Relaxed crystal structures

KNb4O5F (P4/mmm), relaxed in r2SCAN:
{"group": "P4/mmm", "cell": {"a": 4.162, "c": 8.38}, "sites": [["K", "1a", 0, 0, 0], ["Nb", "2e", 0, 0.5, 0.5], ["Nb", "2h", 0.5, 0.5, 0.2619], ["O", "1b", 0, 0, 0.5], ["O", "4i", 0, 0.5, 0.2493], ["F", "1c", 0.5, 0.5, 0]]}
